Relaxed surfaces of YZr2N3 (I4/mmm)

Miller indices refer to the conventional cell with roughly a = 3.3 Å, c = 14.1 Å. A slab's termination, or an adsorbate's site, needn't be the most stable one. Unless it was free, the lattice is the bulk crystal's, which may come from another functional.

A (001) slab (6 N, 2 Y and 4 Zr atoms), relaxed in RPBE with the first 4 atoms held:
12
Lattice="3.3386 0 0 0 3.3386 0 0 0 27.0322" pbc="T T F"
Y 0 0 12.329
N 1.669 1.669 12.329
N 0 0 14.742
Zr 1.669 1.669 14.704
N 1.669 1.669 7.623
Zr 0 0 7.764
N 0 0 9.906
Zr 1.669 1.669 9.963
Zr 0 0 17.008
N 1.669 1.669 17.019
N 0 0 19.309
Y 1.669 1.669 19.353

A (001) slab with CO added as an adsorbate (1 C, 24 N, 1 O, 8 Y and 16 Zr atoms), relaxed in RPBE with the first 32 atoms held:
50
Lattice="6.6773 0 0 0 6.6773 0 0 0 27.0322" pbc="T T F"
Y 1.669 1.669 6.429
Y 5.008 1.669 6.429
Y 1.669 5.008 6.429
Y 5.008 5.008 6.429
N 0 0 6.473
N 3.339 0 6.473
N 0 3.339 6.473
N 3.339 3.339 6.473
Zr 0 0 8.774
Zr 3.339 0 8.774
N 1.669 1.669 8.763
N 5.008 1.669 8.763
Zr 0 3.339 8.774
Zr 3.339 3.339 8.774
N 1.669 5.008 8.763
N 5.008 5.008 8.763
N 0 0 11.04
N 3.339 0 11.04
N 0 3.339 11.04
N 3.339 3.339 11.04
Zr 1.669 1.669 11.079
Zr 5.008 1.669 11.079
Zr 1.669 5.008 11.079
Zr 5.008 5.008 11.079
Y 0 0 13.454
Y 3.339 0 13.454
N 1.669 1.669 13.454
N 5.008 1.669 13.454
Y 0 3.339 13.454
Y 3.339 3.339 13.454
N 1.669 5.008 13.454
N 5.008 5.008 13.454
Zr 1.605 1.733 15.838
Zr 5.072 1.733 15.838
N 0 3.339 15.811
Zr 1.606 4.944 15.838
Zr 5.072 4.944 15.838
N 0 0 15.896
N 3.339 0 15.903
N 3.339 3.339 15.896
Zr 0 0 18.029
Zr 3.339 3.338 18.029
Zr 3.338 6.677 18.002
N 1.722 1.617 18.118
N 4.955 1.617 18.119
Zr 0 3.338 18.116
N 1.722 5.06 18.119
N 4.956 5.06 18.119
C 0.003 3.328 20.423
O 0.006 3.317 21.585

A (001) slab with CO added as an adsorbate (1 C, 24 N, 1 O, 8 Y and 16 Zr atoms), relaxed in RPBE with the first 32 atoms held:
50
Lattice="6.6773 0 0 0 6.6773 0 0 0 27.0322" pbc="T T F"
N 1.669 1.669 6.373
N 5.008 1.669 6.373
N 1.669 5.008 6.373
N 5.008 5.008 6.373
Zr 0 0 6.514
Zr 3.339 0 6.514
Zr 0 3.339 6.514
Zr 3.339 3.339 6.514
N 0 0 8.656
N 3.339 0 8.656
Zr 1.669 1.669 8.713
Zr 5.008 1.669 8.713
N 0 3.339 8.656
N 3.339 3.339 8.656
Zr 1.669 5.008 8.713
Zr 5.008 5.008 8.713
Y 0 0 11.079
Y 3.339 0 11.079
N 1.669 1.669 11.079
N 5.008 1.669 11.079
Y 0 3.339 11.079
Y 3.339 3.339 11.079
N 1.669 5.008 11.079
N 5.008 5.008 11.079
N 0 0 13.492
N 3.339 0 13.492
Zr 1.669 1.669 13.454
Zr 5.008 1.669 13.454
N 0 3.339 13.492
N 3.339 3.339 13.492
Zr 1.669 5.008 13.454
Zr 5.008 5.008 13.454
Zr 6.676 6.668 15.742
Zr 3.337 0.02 15.8
N 1.678 1.685 15.79
N 5 1.685 15.789
Zr 0.002 3.316 15.784
Zr 3.339 3.328 15.757
N 1.676 5.004 15.77
N 5.001 5.004 15.77
N 0 3.364 17.939
N 0 6.673 17.904
N 3.34 0.013 18.037
N 3.339 3.313 18.12
Y 1.669 1.689 18.242
Y 5.009 1.69 18.246
Y 1.681 4.967 18.164
Y 4.996 4.966 18.157
C 0.017 6.524 19.297
O 6.665 1.04 19.947
